Relaxed structures: P21/c XeF4(10-2) on Pnma MoO3(100)

2 cells of XeF4(10-2) on 6 of MoO3(100), with [201] along [001]; the film is strained by −2.1% and −4.6% in the plane and +2.4% along its normal. The learned potential PET-MAD placed the film on the substrate, for up to three pairs of terminations. DFT then relaxed up to 6 Å on each side of the interface, with the rest of the substrate held and the rest of the film rigid, and the same atoms of each slab alone.

The interface (96 F, 36 Mo, 108 O and 24 Xe atoms), relaxed in r2SCAN+rVV10:
264
Lattice="0 7.8029 0 -11.0606 0 0 0 0 56" pbc="T T F"
O -10.141 0.112 6.527
O -6.455 0.112 6.527
O -2.768 0.112 6.527
O -10.141 4.014 6.527
O -6.455 4.014 6.527
O -2.768 4.014 6.527
Mo -10.141 0.282 8.184
Mo -6.454 0.282 8.184
Mo -2.768 0.282 8.184
Mo -10.141 4.184 8.184
Mo -6.454 4.184 8.184
Mo -2.768 4.184 8.184
O -10.143 2.015 8.4
O -6.456 2.015 8.4
O -2.769 2.015 8.4
O -10.143 5.917 8.4
O -6.456 5.917 8.4
O -2.769 5.917 8.4
O -8.299 3.886 8.725
O -4.612 3.886 8.725
O -0.925 3.886 8.725
O -8.299 7.787 8.725
O -4.612 7.787 8.725
O -0.925 7.787 8.725
O -10.143 0.001 10.561
O -6.456 0.001 10.561
O -2.77 0.001 10.561
O -10.143 3.903 10.561
O -6.456 3.903 10.561
O -2.77 3.903 10.561
O -8.3 1.88 10.861
O -4.614 1.88 10.861
O -0.927 1.88 10.861
O -8.3 5.781 10.861
O -4.614 5.781 10.861
O -0.927 5.781 10.861
Mo -8.297 3.609 11.089
Mo -4.61 3.609 11.089
Mo -0.923 3.609 11.089
Mo -8.297 7.51 11.089
Mo -4.61 7.51 11.089
Mo -0.923 7.51 11.089
O -8.296 3.767 12.754
O -4.609 3.767 12.754
O -0.922 3.767 12.754
O -8.296 7.669 12.754
O -4.609 7.669 12.754
O -0.922 7.669 12.754
O -10.139 1.817 13.349
O -6.452 1.817 13.349
O -2.765 1.817 13.349
O -10.139 5.718 13.349
O -6.452 5.718 13.349
O -2.765 5.718 13.349
Mo -10.139 1.651 15.015
Mo -6.452 1.651 15.015
Mo -2.765 1.651 15.015
Mo -10.139 5.553 15.015
Mo -6.452 5.553 15.015
Mo -2.765 5.553 15.015
O -10.139 3.819 15.237
O -6.452 3.819 15.237
O -2.765 3.819 15.237
O -10.139 7.721 15.237
O -6.452 7.721 15.237
O -2.765 7.721 15.237
O -8.296 1.95 15.545
O -4.609 1.95 15.545
O -0.922 1.95 15.545
O -8.296 5.852 15.545
O -4.609 5.852 15.545
O -0.922 5.852 15.545
O -10.139 1.951 17.366
O -6.452 1.951 17.366
O -2.765 1.951 17.366
O -10.139 5.853 17.366
O -6.452 5.853 17.366
O -2.765 5.853 17.366
O -8.296 0.082 17.674
O -4.609 0.082 17.674
O -0.922 0.082 17.674
O -8.296 3.984 17.674
O -4.609 3.984 17.674
O -0.922 3.984 17.674
Mo -8.296 2.25 17.896
Mo -4.609 2.25 17.896
Mo -0.922 2.25 17.896
Mo -8.296 6.152 17.896
Mo -4.609 6.152 17.896
Mo -0.922 6.152 17.896
O -8.296 2.085 19.562
O -4.609 2.085 19.562
O -0.922 2.085 19.562
O -8.296 5.986 19.562
O -4.609 5.986 19.562
O -0.922 5.986 19.562
O -10.139 0.134 20.157
O -6.452 0.134 20.157
O -2.765 0.134 20.157
O -10.139 4.035 20.157
O -6.452 4.035 20.157
O -2.765 4.035 20.157
Mo -10.137 0.314 21.818
Mo -6.45 0.31 21.819
Mo -2.767 0.31 21.819
Mo -10.138 4.211 21.819
Mo -6.454 4.214 21.818
Mo -2.763 4.214 21.818
O -10.136 2.042 22.03
O -6.436 2.039 22.036
O -2.782 2.039 22.036
O -10.139 5.941 22.037
O -6.469 5.943 22.033
O -2.746 5.943 22.032
O -4.609 3.947 22.349
O -8.293 0.026 22.355
O -0.922 0.029 22.354
O -8.296 3.908 22.36
O -0.92 3.906 22.359
O -4.608 7.79 22.363
O -10.136 0.027 24.172
O -6.455 0.009 24.181
O -2.76 0.01 24.181
O -10.137 3.908 24.18
O -6.452 3.928 24.185
O -2.765 3.927 24.184
O -4.609 1.894 24.386
O -8.287 1.893 24.542
O -8.303 5.794 24.486
O -0.912 5.793 24.47
O -0.928 1.893 24.551
O -4.607 5.798 24.632
Mo -8.294 3.631 24.723
Mo -4.609 3.606 24.711
Mo -0.922 3.633 24.721
Mo -8.297 7.524 24.717
Mo -4.607 7.547 24.72
Mo -0.915 7.521 24.712
O -4.607 0.067 26.355
O -4.611 3.636 26.374
O -8.3 3.838 26.378
O -0.914 3.854 26.374
O -8.324 7.669 26.378
O -0.881 7.651 26.373
F -10.134 5.744 27.642
F -6.793 1.845 27.723
F -2.217 1.858 27.768
F -4.466 5.784 27.977
F -10.111 3.338 29.027
F -6.974 7.245 29.086
F -1.873 7.252 29.116
F -4.542 3.338 29.306
Xe -10.039 5.238 29.515
Xe -7.082 1.341 29.576
Xe -1.899 1.349 29.615
Xe -4.468 5.228 29.829
F -9.962 7.155 29.933
F -7.229 3.25 30.021
F -1.864 3.26 30.082
F -4.417 7.135 30.299
F -9.956 4.784 31.43
F -7.288 0.863 31.476
F -1.658 0.889 31.515
F -9.999 1.781 31.498
F -4.46 1.813 31.514
F -7.209 5.67 31.483
F -1.672 5.662 31.482
F -4.455 4.741 31.743
F -6.721 3.349 32.937
F -1.183 3.349 32.935
F -10.486 7.248 32.926
F -5.007 7.292 33.011
Xe -9.968 1.278 33.389
Xe -4.431 1.313 33.417
Xe -7.264 5.18 33.383
Xe -1.723 5.176 33.384
F -9.467 3.114 33.844
F -7.776 7.012 33.833
F -2.256 7.009 33.815
F -3.864 3.127 33.876
F -7.091 1.497 34.959
F -1.561 1.497 34.959
F -10.074 5.413 34.98
F -4.543 5.413 34.98
F -9.889 0.879 35.328
F -4.359 0.879 35.328
F -7.347 4.782 35.311
F -1.816 4.782 35.311
F -6.282 7.058 36.34
F -0.751 7.058 36.34
F -10.935 3.167 36.364
F -5.404 3.167 36.364
Xe -7.231 0.903 36.839
Xe -1.701 0.903 36.839
Xe -9.98 4.814 36.859
Xe -4.45 4.814 36.859
F -8.176 2.559 37.319
F -2.646 2.559 37.319
F -9.049 6.474 37.343
F -3.519 6.474 37.343
F -10.074 0.927 38.384
F -4.543 0.927 38.384
F -7.091 4.814 38.362
F -1.561 4.814 38.362
F -7.347 0.296 38.714
F -1.816 0.296 38.714
F -9.889 4.196 38.732
F -4.359 4.196 38.732
F -6.282 2.572 39.743
F -0.751 2.572 39.743
F -10.935 6.483 39.768
F -5.404 6.483 39.768
Xe -7.231 4.22 40.243
Xe -1.701 4.22 40.243
Xe -9.98 0.328 40.262
Xe -4.45 0.328 40.262
F -9.049 1.988 40.746
F -3.519 1.988 40.746
F -8.176 5.876 40.722
F -2.646 5.876 40.722
F -7.091 0.327 41.766
F -1.561 0.327 41.766
F -10.074 4.244 41.787
F -4.543 4.244 41.787
F -7.347 3.613 42.118
F -1.816 3.613 42.118
F -9.889 7.513 42.135
F -4.359 7.513 42.135
F -10.528 2 43.288
F -4.998 2 43.288
F -6.682 5.886 43.279
F -1.152 5.886 43.279
Xe -10.014 3.851 43.734
Xe -4.484 3.851 43.734
Xe -7.193 7.742 43.715
Xe -1.663 7.742 43.715
F -7.707 1.795 44.15
F -2.176 1.795 44.15
F -9.491 5.698 44.188
F -3.96 5.698 44.188
F -10.043 0.388 45.526
F -4.512 0.388 45.526
F -7.205 4.274 45.515
F -1.675 4.274 45.515
F -7.246 7.297 45.647
F -1.716 7.297 45.647
F -9.986 3.394 45.666
F -4.456 3.394 45.666
F -7.203 1.898 47.05
F -1.673 1.898 47.05
F -10.132 5.805 47.05
F -4.602 5.805 47.05
Xe -7.292 3.838 47.45
Xe -1.762 3.838 47.45
Xe -10.048 7.743 47.46
Xe -4.518 7.743 47.46
F -9.968 1.864 47.95
F -4.438 1.864 47.95
F -7.37 5.763 47.934
F -1.84 5.763 47.934
F -7.369 3.367 49.347
F -1.839 3.367 49.347
F -10.04 7.264 49.357
F -4.51 7.264 49.357

The strained slab of P21/c XeF4(10-2) alone (96 F and 24 Xe atoms), relaxed in r2SCAN+rVV10:
120
Lattice="0 7.8029 0 -11.0606 0 0 0 0 35.84" pbc="T T F"
F -7.256 1.836 7.171
F -1.723 1.835 7.162
F -10.114 5.726 7.168
F -4.528 5.726 7.156
F -10.098 3.344 8.528
F -4.565 3.343 8.522
F -7.183 7.251 8.517
F -1.656 7.252 8.504
Xe -7.255 1.342 9.045
Xe -1.73 1.343 9.035
Xe -10.024 5.242 9.043
Xe -4.487 5.244 9.033
F -7.329 3.259 9.49
F -1.81 3.261 9.477
F -9.945 7.159 9.481
F -4.42 7.162 9.471
F -9.993 1.819 10.873
F -4.47 1.819 10.875
F -7.2 5.732 10.861
F -1.667 5.725 10.86
F -7.256 0.869 10.96
F -1.738 0.87 10.951
F -9.942 4.77 10.959
F -4.432 4.784 10.952
F -6.709 3.391 12.324
F -1.173 3.389 12.321
F -10.493 7.294 12.334
F -4.969 7.291 12.335
Xe -9.95 1.321 12.775
Xe -4.431 1.32 12.776
Xe -7.249 5.224 12.761
Xe -1.719 5.22 12.761
F -9.411 3.148 13.228
F -3.889 3.145 13.231
F -7.792 7.049 13.215
F -2.26 7.044 13.216
F -7.08 1.53 14.332
F -1.549 1.53 14.332
F -10.062 5.446 14.354
F -4.532 5.446 14.354
F -9.878 0.912 14.702
F -4.348 0.912 14.702
F -7.335 4.815 14.685
F -1.805 4.815 14.685
F -10.923 3.199 15.738
F -5.393 3.199 15.738
F -6.27 7.091 15.713
F -0.74 7.091 15.713
Xe -7.22 0.935 16.213
Xe -1.69 0.935 16.213
Xe -9.969 4.847 16.232
Xe -4.439 4.847 16.232
F -8.165 2.592 16.692
F -2.634 2.592 16.692
F -9.037 6.506 16.717
F -3.507 6.506 16.717
F -7.08 4.846 17.736
F -1.549 4.846 17.736
F -10.062 0.96 17.758
F -4.532 0.96 17.758
F -7.335 0.329 18.088
F -1.805 0.329 18.088
F -9.878 4.229 18.106
F -4.348 4.229 18.106
F -6.27 2.604 19.117
F -0.74 2.604 19.117
F -10.923 6.516 19.141
F -5.393 6.516 19.141
Xe -9.969 0.361 19.636
Xe -4.439 0.361 19.636
Xe -7.22 4.252 19.617
Xe -1.69 4.252 19.617
F -9.037 2.02 20.12
F -3.507 2.02 20.12
F -8.165 5.909 20.096
F -2.634 5.909 20.096
F -7.08 0.36 21.139
F -1.549 0.36 21.139
F -10.062 4.277 21.161
F -4.532 4.277 21.161
F -7.335 3.645 21.492
F -1.805 3.645 21.492
F -9.878 7.546 21.509
F -4.348 7.546 21.509
F -10.517 2.032 22.662
F -4.986 2.032 22.662
F -6.671 5.918 22.653
F -1.14 5.918 22.653
Xe -10.003 3.883 23.107
Xe -4.473 3.883 23.107
Xe -7.182 7.775 23.088
Xe -1.651 7.775 23.088
F -7.695 1.827 23.524
F -2.165 1.827 23.524
F -9.479 5.73 23.562
F -3.949 5.73 23.562
F -10.031 0.421 24.9
F -4.501 0.421 24.9
F -7.194 4.307 24.888
F -1.663 4.307 24.888
F -9.975 3.427 25.04
F -4.445 3.427 25.04
F -7.235 7.329 25.02
F -1.705 7.329 25.02
F -7.192 1.93 26.424
F -1.662 1.93 26.424
F -10.121 5.838 26.423
F -4.59 5.838 26.423
Xe -7.28 3.871 26.824
Xe -1.75 3.871 26.824
Xe -10.036 7.776 26.833
Xe -4.506 7.776 26.833
F -9.957 1.897 27.323
F -4.426 1.897 27.323
F -7.359 5.796 27.308
F -1.829 5.796 27.308
F -7.358 3.4 28.72
F -1.827 3.4 28.72
F -10.029 7.297 28.73
F -4.498 7.297 28.73
